Relaxed structures from a DFT study of Al(iPr)3 adsorbed on bare Cu(111)

They can include metastable forms and reference structures, such as a clean host or a free molecule. Learned potentials proposed many of the starting structures, and made any amorphous part.

A slab (AlC9Cu108H21), relaxed in r2SCAN+rVV10 with the first 54 atoms held:
139
Lattice="13.0813 0 0 -6.5407 11.3288 0 0 0 30" pbc="T T F"
Cu 2.907 0 5
Cu 7.267 0 5
Cu 11.628 0 5
Cu 0.727 1.259 5
Cu 5.087 1.259 5
Cu 9.448 1.259 5
Cu -1.454 2.518 5
Cu 2.907 2.518 5
Cu 7.267 2.518 5
Cu 0.727 3.776 5
Cu 5.087 3.776 5
Cu 9.448 3.776 5
Cu -1.454 5.035 5
Cu 2.907 5.035 5
Cu 7.267 5.035 5
Cu -3.634 6.294 5
Cu 0.727 6.294 5
Cu 5.087 6.294 5
Cu -1.454 7.553 5
Cu 2.907 7.553 5
Cu 7.267 7.553 5
Cu -3.634 8.811 5
Cu 0.727 8.811 5
Cu 5.087 8.811 5
Cu -5.814 10.07 5
Cu -1.454 10.07 5
Cu 2.907 10.07 5
Cu 1.454 0 7.056
Cu 5.814 0 7.056
Cu 10.174 0 7.056
Cu -0.727 1.259 7.056
Cu 3.634 1.259 7.056
Cu 7.994 1.259 7.056
Cu 1.454 2.518 7.056
Cu 5.814 2.518 7.056
Cu 10.174 2.518 7.056
Cu -0.727 3.776 7.056
Cu 3.634 3.776 7.056
Cu 7.994 3.776 7.056
Cu -2.907 5.035 7.056
Cu 1.454 5.035 7.056
Cu 5.814 5.035 7.056
Cu -0.727 6.294 7.056
Cu 3.634 6.294 7.056
Cu 7.994 6.294 7.056
Cu -2.907 7.553 7.056
Cu 1.454 7.553 7.056
Cu 5.814 7.553 7.056
Cu -5.087 8.811 7.056
Cu -0.727 8.811 7.056
Cu 3.634 8.811 7.056
Cu -2.907 10.07 7.056
Cu 1.454 10.07 7.056
Cu 5.814 10.07 7.056
Cu 2.172 1.245 9.097
Cu 6.533 1.248 9.1
Cu 10.893 1.245 9.097
Cu -0.01 2.502 9.094
Cu 4.35 2.506 9.095
Cu 8.713 2.505 9.098
Cu 2.167 3.761 9.091
Cu 6.533 3.766 9.096
Cu 10.893 3.763 9.098
Cu -0.008 5.018 9.093
Cu 4.352 5.024 9.096
Cu 8.714 5.023 9.097
Cu -2.188 6.279 9.099
Cu 2.18 6.298 9.122
Cu 6.535 6.281 9.09
Cu -0.008 7.538 9.094
Cu 4.34 7.539 9.127
Cu 8.716 7.539 9.095
Cu -2.186 8.797 9.094
Cu 2.179 8.79 9.127
Cu 6.527 8.798 9.106
Cu -4.369 10.056 9.1
Cu -0.006 10.062 9.095
Cu 4.355 10.058 9.094
Cu -2.187 11.317 9.095
Cu 2.176 11.31 9.112
Cu 6.533 11.311 9.103
Cu 0.715 1.245 11.132
Cu 5.07 1.242 11.133
Cu 9.441 1.257 11.131
Cu 2.893 2.494 11.138
Cu 7.255 2.506 11.131
Cu 11.621 2.502 11.136
Cu 5.079 3.748 11.133
Cu 0.711 3.753 11.134
Cu 9.439 3.762 11.136
Cu -1.47 5.012 11.14
Cu 2.895 4.988 11.105
Cu 7.264 5.011 11.139
Cu 0.689 6.264 11.116
Cu 5.101 6.262 11.12
Cu 9.437 6.273 11.14
Cu -1.472 7.531 11.14
Cu 7.263 7.523 11.121
Cu -3.641 8.786 11.132
Cu 0.691 8.794 11.112
Cu -1.48 10.052 11.129
Cu 7.266 10.053 11.136
Cu -3.643 11.314 11.132
Cu 0.708 11.317 11.13
Cu 5.074 11.315 11.132
Cu 5.073 8.802 11.163
Cu 2.915 10.053 11.167
Cu 2.898 7.549 11.268
H 2.376 6.597 12.82
H 7.545 0.048 13.186
H 7.104 9.678 13.185
H 9.843 0.994 13.508
Al 3.686 8.956 13.484
H 4.692 5.949 13.587
C 2.818 7.088 13.741
H 0.524 9.81 13.858
C 1.115 10.706 14.062
C 3.822 6.051 14.25
H 0.787 7.752 14.22
H 5.88 7.872 14.206
C 6.625 9.864 14.163
H 6.304 10.909 14.165
H 3.36 5.059 14.33
C 2.587 10.443 14.336
C 5.492 8.877 14.419
C 9.86 0.446 14.464
H 10.91 0.337 14.742
C 1.599 7.176 14.667
H 1.206 6.176 14.89
H 7.427 9.764 14.907
H 0.633 11.248 14.886
H 9.384 1.103 15.203
H 4.205 6.316 15.239
H 2.63 9.95 15.326
H 1.85 7.647 15.623
C 5.131 8.926 15.917
H 4.301 8.266 16.188
H 4.852 9.937 16.224
H 5.99 8.63 16.533

A slab (AlC9Cu108H21), relaxed in r2SCAN+rVV10 with the first 54 atoms held:
139
Lattice="13.0813 0 0 -6.5407 11.3288 0 0 0 30" pbc="T T F"
Cu 2.907 0 5
Cu 7.267 0 5
Cu 11.628 0 5
Cu 0.727 1.259 5
Cu 5.087 1.259 5
Cu 9.448 1.259 5
Cu -1.454 2.518 5
Cu 2.907 2.518 5
Cu 7.267 2.518 5
Cu 0.727 3.776 5
Cu 5.087 3.776 5
Cu 9.448 3.776 5
Cu -1.454 5.035 5
Cu 2.907 5.035 5
Cu 7.267 5.035 5
Cu -3.634 6.294 5
Cu 0.727 6.294 5
Cu 5.087 6.294 5
Cu -1.454 7.553 5
Cu 2.907 7.553 5
Cu 7.267 7.553 5
Cu -3.634 8.811 5
Cu 0.727 8.811 5
Cu 5.087 8.811 5
Cu -5.814 10.07 5
Cu -1.454 10.07 5
Cu 2.907 10.07 5
Cu 1.454 0 7.056
Cu 5.814 0 7.056
Cu 10.174 0 7.056
Cu -0.727 1.259 7.056
Cu 3.634 1.259 7.056
Cu 7.994 1.259 7.056
Cu 1.454 2.518 7.056
Cu 5.814 2.518 7.056
Cu 10.174 2.518 7.056
Cu -0.727 3.776 7.056
Cu 3.634 3.776 7.056
Cu 7.994 3.776 7.056
Cu -2.907 5.035 7.056
Cu 1.454 5.035 7.056
Cu 5.814 5.035 7.056
Cu -0.727 6.294 7.056
Cu 3.634 6.294 7.056
Cu 7.994 6.294 7.056
Cu -2.907 7.553 7.056
Cu 1.454 7.553 7.056
Cu 5.814 7.553 7.056
Cu -5.087 8.811 7.056
Cu -0.727 8.811 7.056
Cu 3.634 8.811 7.056
Cu -2.907 10.07 7.056
Cu 1.454 10.07 7.056
Cu 5.814 10.07 7.056
Cu 2.173 1.245 9.093
Cu 6.508 1.245 9.14
Cu 10.895 1.247 9.098
Cu -0.007 2.508 9.093
Cu 4.366 2.481 9.14
Cu 8.707 2.502 9.103
Cu 2.177 3.764 9.091
Cu 6.532 3.762 9.082
Cu 10.892 3.762 9.099
Cu -0.006 5.023 9.097
Cu 4.353 5.018 9.098
Cu 8.711 5.018 9.1
Cu -2.189 6.279 9.093
Cu 2.171 6.285 9.095
Cu 6.531 6.279 9.097
Cu -0.009 7.539 9.095
Cu 4.353 7.54 9.097
Cu 8.711 7.537 9.089
Cu -2.19 8.801 9.092
Cu 2.175 8.801 9.093
Cu 6.532 8.797 9.094
Cu -4.364 10.057 9.092
Cu -0.008 10.059 9.095
Cu 4.354 10.06 9.097
Cu 2.172 11.32 9.092
Cu 6.534 11.314 9.095
Cu 4.371 0.016 9.159
Cu 0.701 1.242 11.123
Cu 9.441 1.236 11.129
Cu 2.876 2.51 11.109
Cu 7.251 2.516 11.137
Cu 11.619 2.497 11.135
Cu 0.709 3.76 11.136
Cu 5.086 3.767 11.124
Cu 9.447 3.76 11.135
Cu -1.462 5.019 11.131
Cu 2.887 5.021 11.123
Cu 7.25 5.016 11.128
Cu 0.716 6.273 11.14
Cu 5.073 6.29 11.131
Cu 9.435 6.279 11.127
Cu -1.465 7.522 11.127
Cu 2.895 7.533 11.136
Cu 7.259 7.535 11.13
Cu -3.651 8.784 11.123
Cu 0.727 8.779 11.121
Cu 5.078 8.796 11.133
Cu -1.46 10.028 11.114
Cu 2.904 10.044 11.136
Cu 7.249 10.047 11.13
Cu -3.663 11.305 11.113
Cu 0.741 11.299 11.113
Cu 5.075 11.31 11.139
Cu 5.093 1.244 11.544
H 2.871 0.025 13.331
H 9.244 3.639 13.327
H -1.587 9.998 13.31
Al 5.947 2.822 13.364
H 5.559 5.949 13.385
H 3.732 4.197 13.64
H 0 10.706 13.65
C 4.871 0.82 13.652
H 8.796 1.092 13.65
H 2.87 1.739 13.763
C 3.372 0.786 13.949
C -1.061 10.767 13.899
H 8.155 4.843 14.017
C 8.624 3.874 14.21
C 4.654 4.127 14.238
C 5.249 5.53 14.355
H 5.291 1.411 14.505
C 7.633 2.743 14.474
C 8.387 1.425 14.616
H 4.531 6.235 14.79
H 3.181 0.498 14.993
H 7.761 0.616 14.998
H 9.329 3.999 15.042
H 6.138 5.536 14.994
H -1.178 10.468 14.951
H 9.241 1.527 15.297
H 7.162 2.959 15.45
C 4.264 3.654 15.647
H 3.738 2.699 15.655
H 3.603 4.387 16.126
H 5.142 3.557 16.293

A slab (AlC9Cu108H21), relaxed in r2SCAN+rVV10 with the first 54 atoms held:
139
Lattice="13.0813 0 0 -6.5407 11.3288 0 0 0 30" pbc="T T F"
Cu 2.907 0 5
Cu 7.267 0 5
Cu 11.628 0 5
Cu 0.727 1.259 5
Cu 5.087 1.259 5
Cu 9.448 1.259 5
Cu -1.454 2.518 5
Cu 2.907 2.518 5
Cu 7.267 2.518 5
Cu 0.727 3.776 5
Cu 5.087 3.776 5
Cu 9.448 3.776 5
Cu -1.454 5.035 5
Cu 2.907 5.035 5
Cu 7.267 5.035 5
Cu -3.634 6.294 5
Cu 0.727 6.294 5
Cu 5.087 6.294 5
Cu -1.454 7.553 5
Cu 2.907 7.553 5
Cu 7.267 7.553 5
Cu -3.634 8.811 5
Cu 0.727 8.811 5
Cu 5.087 8.811 5
Cu -5.814 10.07 5
Cu -1.454 10.07 5
Cu 2.907 10.07 5
Cu 1.454 0 7.056
Cu 5.814 0 7.056
Cu 10.174 0 7.056
Cu -0.727 1.259 7.056
Cu 3.634 1.259 7.056
Cu 7.994 1.259 7.056
Cu 1.454 2.518 7.056
Cu 5.814 2.518 7.056
Cu 10.174 2.518 7.056
Cu -0.727 3.776 7.056
Cu 3.634 3.776 7.056
Cu 7.994 3.776 7.056
Cu -2.907 5.035 7.056
Cu 1.454 5.035 7.056
Cu 5.814 5.035 7.056
Cu -0.727 6.294 7.056
Cu 3.634 6.294 7.056
Cu 7.994 6.294 7.056
Cu -2.907 7.553 7.056
Cu 1.454 7.553 7.056
Cu 5.814 7.553 7.056
Cu -5.087 8.811 7.056
Cu -0.727 8.811 7.056
Cu 3.634 8.811 7.056
Cu -2.907 10.07 7.056
Cu 1.454 10.07 7.056
Cu 5.814 10.07 7.056
Cu 2.172 1.25 9.093
Cu 6.532 1.241 9.094
Cu 4.356 2.504 9.095
Cu 8.716 2.511 9.105
Cu 10.899 3.736 9.133
Cu 2.17 3.761 9.095
Cu 6.533 3.761 9.095
Cu -0.009 5.022 9.089
Cu 4.352 5.021 9.097
Cu 8.716 5.017 9.098
Cu -2.187 6.283 9.084
Cu 2.178 6.278 9.094
Cu 6.532 6.284 9.092
Cu -0.009 7.536 9.099
Cu 4.351 7.537 9.095
Cu 8.714 7.537 9.099
Cu -2.188 8.798 9.1
Cu 2.171 8.793 9.091
Cu 6.532 8.8 9.093
Cu -4.365 10.059 9.093
Cu -0.007 10.055 9.097
Cu 4.35 10.06 9.092
Cu -2.186 11.316 9.096
Cu 2.175 11.315 9.09
Cu 6.533 11.318 9.095
Cu 10.907 1.271 9.154
Cu -0.038 2.508 9.155
Cu 0.737 1.226 11.116
Cu 5.074 1.239 11.139
Cu 9.408 1.227 11.113
Cu 2.904 2.501 11.125
Cu 7.239 2.493 11.124
Cu 0.735 3.781 11.125
Cu 5.071 3.756 11.137
Cu -1.461 5.027 11.105
Cu 2.903 5.019 11.141
Cu 7.235 5.023 11.111
Cu 0.729 6.28 11.122
Cu 5.072 6.275 11.137
Cu 9.442 6.279 11.131
Cu -1.461 7.541 11.133
Cu 2.897 7.533 11.137
Cu 7.257 7.531 11.132
Cu -3.644 8.792 11.135
Cu 0.72 8.795 11.134
Cu 5.078 8.779 11.127
Cu 2.888 10.04 11.118
Cu 7.268 10.036 11.126
Cu -1.462 10.053 11.134
Cu -3.635 11.304 11.132
Cu 0.708 11.305 11.138
Cu 5.086 11.284 11.109
Cu 9.431 3.763 11.161
Cu 11.62 2.503 11.528
H 8.262 3.684 13.202
Al -2.221 4.104 13.343
H -1.175 7.181 13.327
H 5.203 11.255 13.29
H 0.749 1.31 13.384
H 10.147 0.626 13.591
C 11.812 2.076 13.654
H 8.615 6.143 13.707
C 11.201 0.69 13.87
H 0.718 3.004 13.877
C 0.217 2.043 14.009
C 8.948 3.989 14.018
H 0.028 5.13 14.023
C -0.986 5.287 14.417
C -1.268 6.787 14.351
H 11.351 2.648 14.496
C 8.488 5.375 14.48
H -2.273 7.041 14.695
H 8.906 1.936 14.792
H 7.426 5.367 14.752
H 11.29 0.383 14.922
H 0.366 1.72 15.049
H -0.556 7.352 14.965
C 8.753 2.96 15.137
H 9.047 5.705 15.36
H 7.734 3.017 15.539
C -0.996 4.842 15.888
H 9.436 3.135 15.975
H -0.7 3.798 16.024
H -1.985 4.966 16.338
H -0.301 5.449 16.481

A slab (AlC9Cu108H21), relaxed in r2SCAN+rVV10 with the first 54 atoms held:
139
Lattice="13.0813 0 0 -6.5407 11.3288 0 0 0 30" pbc="T T F"
Cu 2.907 0 5
Cu 7.267 0 5
Cu 11.628 0 5
Cu 0.727 1.259 5
Cu 5.087 1.259 5
Cu 9.448 1.259 5
Cu -1.454 2.518 5
Cu 2.907 2.518 5
Cu 7.267 2.518 5
Cu 0.727 3.776 5
Cu 5.087 3.776 5
Cu 9.448 3.776 5
Cu -1.454 5.035 5
Cu 2.907 5.035 5
Cu 7.267 5.035 5
Cu -3.634 6.294 5
Cu 0.727 6.294 5
Cu 5.087 6.294 5
Cu -1.454 7.553 5
Cu 2.907 7.553 5
Cu 7.267 7.553 5
Cu -3.634 8.811 5
Cu 0.727 8.811 5
Cu 5.087 8.811 5
Cu -5.814 10.07 5
Cu -1.454 10.07 5
Cu 2.907 10.07 5
Cu 1.454 0 7.056
Cu 5.814 0 7.056
Cu 10.174 0 7.056
Cu -0.727 1.259 7.056
Cu 3.634 1.259 7.056
Cu 7.994 1.259 7.056
Cu 1.454 2.518 7.056
Cu 5.814 2.518 7.056
Cu 10.174 2.518 7.056
Cu -0.727 3.776 7.056
Cu 3.634 3.776 7.056
Cu 7.994 3.776 7.056
Cu -2.907 5.035 7.056
Cu 1.454 5.035 7.056
Cu 5.814 5.035 7.056
Cu -0.727 6.294 7.056
Cu 3.634 6.294 7.056
Cu 7.994 6.294 7.056
Cu -2.907 7.553 7.056
Cu 1.454 7.553 7.056
Cu 5.814 7.553 7.056
Cu -5.087 8.811 7.056
Cu -0.727 8.811 7.056
Cu 3.634 8.811 7.056
Cu -2.907 10.07 7.056
Cu 1.454 10.07 7.056
Cu 5.814 10.07 7.056
Cu 2.173 1.247 9.097
Cu 6.532 1.244 9.097
Cu 10.888 1.244 9.094
Cu -0.01 2.503 9.092
Cu 4.354 2.503 9.098
Cu 8.711 2.501 9.09
Cu 2.178 3.764 9.09
Cu 6.534 3.757 9.093
Cu 10.9 3.773 9.118
Cu -0.018 5.023 9.112
Cu 4.357 5.02 9.095
Cu 8.719 5.034 9.119
Cu -2.195 6.269 9.14
Cu 2.174 6.281 9.096
Cu 6.534 6.279 9.092
Cu -0.008 7.544 9.097
Cu 4.354 7.54 9.096
Cu 8.721 7.533 9.115
Cu -2.184 8.798 9.094
Cu 2.173 8.797 9.102
Cu 6.532 8.803 9.091
Cu -4.368 10.059 9.096
Cu -0.008 10.054 9.102
Cu 4.351 10.057 9.097
Cu -2.19 11.318 9.096
Cu 2.171 11.314 9.098
Cu 6.529 11.319 9.094
Cu 0.72 1.231 11.135
Cu 5.078 1.241 11.138
Cu 9.435 1.234 11.138
Cu 2.904 2.496 11.138
Cu 7.251 2.494 11.138
Cu 11.619 2.473 11.116
Cu 0.741 3.737 11.101
Cu 9.42 3.731 11.117
Cu 5.073 3.755 11.139
Cu 2.902 5.015 11.127
Cu 7.233 5.004 11.115
Cu 0.734 6.288 11.12
Cu 5.067 6.274 11.136
Cu 2.903 7.537 11.136
Cu 7.227 7.545 11.102
Cu -3.636 8.823 11.124
Cu 0.722 8.802 11.142
Cu 5.07 8.797 11.138
Cu -1.464 10.065 11.129
Cu 2.899 10.055 11.136
Cu 7.253 10.056 11.127
Cu -3.643 11.319 11.139
Cu 0.718 11.317 11.136
Cu 5.076 11.307 11.14
Cu -1.461 5.024 11.23
Cu 9.446 6.283 11.235
Cu -1.46 7.544 11.151
H -0.965 4.04 12.84
H 8.361 6.352 12.796
H 0.264 8.918 13.343
Al -2.078 6.431 13.491
H 0.91 5.57 13.569
H -4.214 8.688 13.592
C -1.081 4.657 13.781
C 8.957 6.495 13.752
H 8.493 4.402 14.202
C 0.357 4.904 14.243
C 8.513 7.877 14.241
H 10.349 3.321 14.318
H 0.922 3.964 14.302
H 7.418 7.949 14.278
C 0.123 8.478 14.344
H -1.979 8.807 14.338
H 0.876 7.694 14.454
C -1.299 7.969 14.538
C 8.382 5.392 14.648
C -1.792 3.687 14.731
H 7.311 5.556 14.819
H -1.159 2.814 14.932
H 0.367 9.27 15.064
H 0.382 5.361 15.236
H -4.192 8.084 15.246
H 8.868 5.371 15.628
H -2.012 4.158 15.694
C -1.496 7.551 16.008
H -2.494 7.155 16.219
H -0.776 6.782 16.303
H -1.341 8.403 16.682

The free adsorbate (AlC9H21), relaxed in r2SCAN+rVV10:
31
AlC9H21
Al -0.108 0.009 0.116
C -0.642 2.895 -0.268
C -1.299 1.581 0.16
C -1.786 1.685 1.618
H -1.311 3.75 -0.11
H 0.267 3.093 0.306
H -0.363 2.893 -1.325
H -2.179 1.404 -0.47
H -0.953 1.846 2.311
H -2.469 2.533 1.751
H -2.321 0.79 1.95
C -2.337 -1.833 -0.438
C -0.821 -1.803 -0.224
C -0.1 -2.462 -1.411
H -2.702 -2.855 -0.598
H -2.624 -1.252 -1.32
H -2.887 -1.418 0.41
H -0.59 -2.406 0.667
H -0.278 -1.916 -2.343
H -0.457 -3.486 -1.576
H 0.982 -2.515 -1.267
C 2.518 -0.907 1.141
C 1.82 0.27 0.456
C 2.505 0.593 -0.883
H 3.592 -0.721 1.267
H 2.423 -1.826 0.555
H 2.106 -1.115 2.132
H 1.931 1.155 1.098
H 2.429 -0.243 -1.586
H 3.576 0.79 -0.747
H 2.077 1.473 -1.372

A slab (AlC9Cu108H21), relaxed in rev-vdW-DF2 with the first 54 atoms held:
139
Lattice="13.2553 0 0 -6.6277 11.4794 0 0 0 30.399" pbc="T T F"
Cu 2.946 0 5.066
Cu 7.364 0 5.066
Cu 11.783 0 5.066
Cu 0.737 1.276 5.066
Cu 5.155 1.276 5.066
Cu 9.574 1.276 5.066
Cu -1.473 2.551 5.066
Cu 2.946 2.551 5.066
Cu 7.364 2.551 5.066
Cu 0.737 3.826 5.066
Cu 5.155 3.826 5.066
Cu 9.574 3.826 5.066
Cu -1.473 5.102 5.066
Cu 2.946 5.102 5.066
Cu 7.364 5.102 5.066
Cu -3.682 6.378 5.066
Cu 0.737 6.378 5.066
Cu 5.155 6.378 5.066
Cu -1.473 7.654 5.066
Cu 2.946 7.654 5.066
Cu 7.364 7.654 5.066
Cu -3.682 8.928 5.066
Cu 0.737 8.928 5.066
Cu 5.155 8.928 5.066
Cu -5.891 10.204 5.066
Cu -1.473 10.204 5.066
Cu 2.946 10.204 5.066
Cu 1.473 0 7.15
Cu 5.891 0 7.15
Cu 10.309 0 7.15
Cu -0.737 1.276 7.15
Cu 3.682 1.276 7.15
Cu 8.1 1.276 7.15
Cu 1.473 2.551 7.15
Cu 5.891 2.551 7.15
Cu 10.309 2.551 7.15
Cu -0.737 3.826 7.15
Cu 3.682 3.826 7.15
Cu 8.1 3.826 7.15
Cu -2.946 5.102 7.15
Cu 1.473 5.102 7.15
Cu 5.891 5.102 7.15
Cu -0.737 6.378 7.15
Cu 3.682 6.378 7.15
Cu 8.1 6.378 7.15
Cu -2.946 7.654 7.15
Cu 1.473 7.654 7.15
Cu 5.891 7.654 7.15
Cu -5.155 8.928 7.15
Cu -0.737 8.928 7.15
Cu 3.682 8.928 7.15
Cu -2.946 10.204 7.15
Cu 1.473 10.204 7.15
Cu 5.891 10.204 7.15
Cu 2.202 1.258 9.211
Cu 11.037 1.259 9.217
Cu -0.009 2.536 9.213
Cu 8.819 2.531 9.221
Cu 2.203 3.809 9.21
Cu 6.616 3.806 9.202
Cu 11.035 3.809 9.217
Cu -0.008 5.085 9.217
Cu 4.41 5.076 9.219
Cu 8.825 5.081 9.217
Cu -2.22 6.358 9.214
Cu 2.199 6.362 9.215
Cu 6.617 6.357 9.217
Cu -0.011 7.635 9.215
Cu 4.408 7.635 9.216
Cu 8.826 7.634 9.211
Cu -2.221 8.914 9.21
Cu 2.201 8.912 9.212
Cu 6.617 8.91 9.215
Cu -4.424 10.187 9.21
Cu -0.012 10.188 9.213
Cu 4.408 10.188 9.216
Cu 2.197 11.466 9.211
Cu 6.619 11.461 9.214
Cu 4.428 0.015 9.273
Cu 6.592 1.259 9.259
Cu 4.423 2.51 9.261
Cu 9.561 1.246 11.275
Cu 0.711 1.25 11.273
Cu 2.916 2.534 11.258
Cu 7.34 2.54 11.287
Cu 11.77 2.523 11.284
Cu 0.717 3.803 11.288
Cu 5.154 3.799 11.285
Cu 9.568 3.803 11.28
Cu -1.485 5.078 11.282
Cu 2.926 5.076 11.273
Cu 7.346 5.069 11.28
Cu 0.723 6.35 11.289
Cu 5.137 6.361 11.273
Cu 9.556 6.354 11.28
Cu -1.489 7.618 11.279
Cu 2.928 7.625 11.285
Cu 7.353 7.626 11.28
Cu -3.701 8.897 11.275
Cu 0.728 8.893 11.274
Cu 5.142 8.905 11.282
Cu -1.488 10.163 11.255
Cu 2.936 10.171 11.283
Cu 7.345 10.174 11.282
Cu 0.735 11.444 11.259
Cu -3.709 11.452 11.254
Cu 5.14 11.452 11.286
Cu 5.157 1.255 11.783
H 5.581 6.029 13.512
H 2.83 0.231 13.594
H 9.042 1.165 13.636
Al 6.12 2.88 13.562
H 9.34 3.778 13.589
H -1.797 10.175 13.562
C 4.902 0.86 13.872
H 3.891 4.179 13.95
H -0.155 10.778 13.892
H 2.982 1.951 14.013
C -1.216 10.918 14.142
C 3.409 0.955 14.198
C 8.772 3.835 14.542
C 4.854 4.184 14.497
C 5.369 5.628 14.523
C 8.59 1.34 14.634
H 8.275 4.818 14.553
H 5.403 1.447 14.688
C 7.81 2.652 14.668
H 7.971 0.461 14.865
H 4.632 6.308 14.988
H 6.304 5.719 15.1
H -1.352 10.652 15.209
H 3.221 0.695 15.259
H 9.528 3.828 15.349
H 9.429 1.355 15.355
H 7.331 2.727 15.669
C 4.584 3.741 15.946
H 4.149 2.734 16.027
H 3.877 4.435 16.436
H 5.508 3.756 16.549

A slab (AlC9Cu108H21), relaxed in vdW-DF2 with the first 54 atoms held:
139
Lattice="13.7917 0 0 -6.8958 11.9439 0 0 0 31.629" pbc="T T F"
Cu 3.065 0 5.271
Cu 7.662 0 5.271
Cu 12.259 0 5.271
Cu 0.766 1.327 5.271
Cu 5.363 1.327 5.271
Cu 9.961 1.327 5.271
Cu -1.533 2.655 5.271
Cu 3.065 2.655 5.271
Cu 7.662 2.655 5.271
Cu 0.767 3.981 5.271
Cu 5.363 3.981 5.271
Cu 9.961 3.981 5.271
Cu -1.533 5.308 5.271
Cu 3.065 5.308 5.271
Cu 7.662 5.308 5.271
Cu -3.831 6.636 5.271
Cu 0.766 6.636 5.271
Cu 5.363 6.636 5.271
Cu -1.533 7.963 5.271
Cu 3.065 7.963 5.271
Cu 7.662 7.963 5.271
Cu -3.831 9.289 5.271
Cu 0.767 9.289 5.271
Cu 5.363 9.289 5.271
Cu -6.13 10.617 5.271
Cu -1.533 10.617 5.271
Cu 3.065 10.617 5.271
Cu 1.533 0 7.439
Cu 6.13 0 7.439
Cu 10.726 0 7.439
Cu -0.766 1.327 7.439
Cu 3.831 1.327 7.439
Cu 8.428 1.327 7.439
Cu 1.533 2.655 7.439
Cu 6.13 2.655 7.439
Cu 10.726 2.655 7.439
Cu -0.766 3.981 7.439
Cu 3.831 3.981 7.439
Cu 8.428 3.981 7.439
Cu -3.065 5.308 7.439
Cu 1.533 5.308 7.439
Cu 6.13 5.308 7.439
Cu -0.767 6.636 7.439
Cu 3.831 6.636 7.439
Cu 8.428 6.636 7.439
Cu -3.065 7.963 7.439
Cu 1.533 7.963 7.439
Cu 6.13 7.963 7.439
Cu -5.363 9.289 7.439
Cu -0.767 9.289 7.439
Cu 3.831 9.289 7.439
Cu -3.065 10.617 7.439
Cu 1.533 10.617 7.439
Cu 6.13 10.617 7.439
Cu 4.602 0.008 9.621
Cu 2.292 1.299 9.585
Cu 6.854 1.306 9.626
Cu 11.473 1.302 9.587
Cu -0.015 2.627 9.584
Cu 4.596 2.606 9.619
Cu 9.155 2.625 9.603
Cu 6.874 3.943 9.578
Cu 2.286 3.951 9.581
Cu 11.475 3.954 9.585
Cu -0.013 5.277 9.589
Cu 4.589 5.261 9.599
Cu 9.174 5.279 9.585
Cu -2.313 6.608 9.586
Cu 2.285 6.607 9.585
Cu 6.88 6.603 9.585
Cu -0.016 7.936 9.586
Cu 4.582 7.935 9.584
Cu 9.18 7.938 9.584
Cu -2.315 9.267 9.581
Cu 2.282 9.264 9.582
Cu 6.88 9.265 9.586
Cu -4.608 10.592 9.582
Cu -0.021 10.598 9.584
Cu 4.578 10.591 9.588
Cu 2.279 11.921 9.582
Cu 6.881 11.918 9.586
Cu 0.743 1.285 11.738
Cu 9.928 1.288 11.732
Cu 3.043 2.611 11.718
Cu 12.238 2.611 11.745
Cu 9.945 3.944 11.728
Cu -1.553 5.271 11.745
Cu 3.04 5.258 11.729
Cu 7.635 5.263 11.731
Cu 0.746 6.594 11.749
Cu 5.335 6.602 11.72
Cu 9.935 6.6 11.742
Cu -1.556 7.92 11.742
Cu 3.036 7.921 11.743
Cu 7.643 7.923 11.742
Cu 0.743 9.247 11.736
Cu -3.853 9.252 11.739
Cu 5.341 9.254 11.743
Cu -1.559 10.59 11.706
Cu 3.043 10.573 11.746
Cu 7.64 10.577 11.744
Cu -3.838 11.912 11.713
Cu 0.741 11.902 11.717
Cu 5.338 11.906 11.747
Cu 7.59 2.623 11.801
Cu 0.741 3.939 11.75
Cu 5.365 3.897 11.778
Cu 5.389 1.298 12.644
H 5.509 6.208 14.145
H 9.396 1.578 14.281
Al 6.34 3.106 14.256
H 3.051 0.129 14.419
H 9.453 4.24 14.372
H -1.718 10.593 14.381
C 5.108 0.816 14.701
H 4.02 4.22 14.654
H -0.135 11.293 14.724
H 3.153 1.84 14.835
C 3.6 0.861 15.018
C -1.197 11.359 14.964
C 4.977 4.322 15.183
C 5.365 5.822 15.16
C 8.901 1.635 15.259
C 8.919 4.169 15.327
H 8.329 0.714 15.388
H 5.601 1.472 15.438
C 8.028 2.901 15.376
H 8.352 5.096 15.45
H 4.583 6.435 15.627
H 6.294 6.008 15.71
H 9.697 1.638 16.015
H -1.318 11.096 16.025
H 3.428 0.608 16.075
H 9.68 4.141 16.117
H 7.56 2.878 16.375
C 4.749 3.898 16.662
H 4.401 2.869 16.767
H 3.994 4.542 17.13
H 5.666 4.001 17.252

The free adsorbate (AlC9H21), relaxed in rev-vdW-DF2:
31
AlC9H21
Al 0.103 0.016 0.132
C -2.513 -0.367 1.498
C -1.109 -0.971 1.359
C -0.419 -1.046 2.737
H -3.116 -0.914 2.247
H -2.47 0.684 1.83
H -3.072 -0.387 0.551
H -1.212 -2.008 0.986
H -0.262 -0.042 3.169
H -1.034 -1.605 3.464
H 0.563 -1.545 2.693
C 1.957 -2.29 -0.197
C 1.561 -0.944 -0.816
C 1.107 -1.136 -2.278
H 2.37 -2.178 0.818
H 2.721 -2.807 -0.806
H 1.093 -2.972 -0.122
H 2.454 -0.291 -0.832
H 1.883 -1.648 -2.876
H 0.888 -0.181 -2.783
H 0.2 -1.761 -2.346
C 1.071 2.68 -0.72
C -0.183 1.953 -0.215
C -1.347 2.136 -1.21
H 0.869 3.749 -0.917
H 1.437 2.246 -1.665
H 1.903 2.632 0.001
H -0.493 2.42 0.74
H -1.119 1.681 -2.19
H -1.546 3.206 -1.401
H -2.286 1.689 -0.849

The free adsorbate (AlC9H21), relaxed in vdW-DF2:
31
AlC9H21
Al 0.099 0.016 0.133
C -2.519 -0.356 1.542
C -1.102 -0.966 1.398
C -0.415 -1.063 2.792
H -3.123 -0.914 2.27
H -2.477 0.682 1.89
H -3.067 -0.359 0.595
H -1.214 -1.993 1.024
H -0.256 -0.072 3.233
H -1.035 -1.628 3.5
H 0.557 -1.564 2.743
C 1.934 -2.329 -0.208
C 1.562 -0.957 -0.824
C 1.165 -1.126 -2.321
H 2.301 -2.233 0.818
H 2.719 -2.83 -0.79
H 1.073 -3.004 -0.184
H 2.46 -0.323 -0.802
H 1.962 -1.623 -2.889
H 0.968 -0.167 -2.81
H 0.266 -1.744 -2.432
C 1.065 2.701 -0.744
C -0.198 1.961 -0.237
C -1.374 2.151 -1.241
H 0.86 3.763 -0.93
H 1.427 2.275 -1.686
H 1.89 2.648 -0.028
H -0.507 2.432 0.708
H -1.148 1.699 -2.214
H -1.569 3.215 -1.424
H -2.306 1.708 -0.879
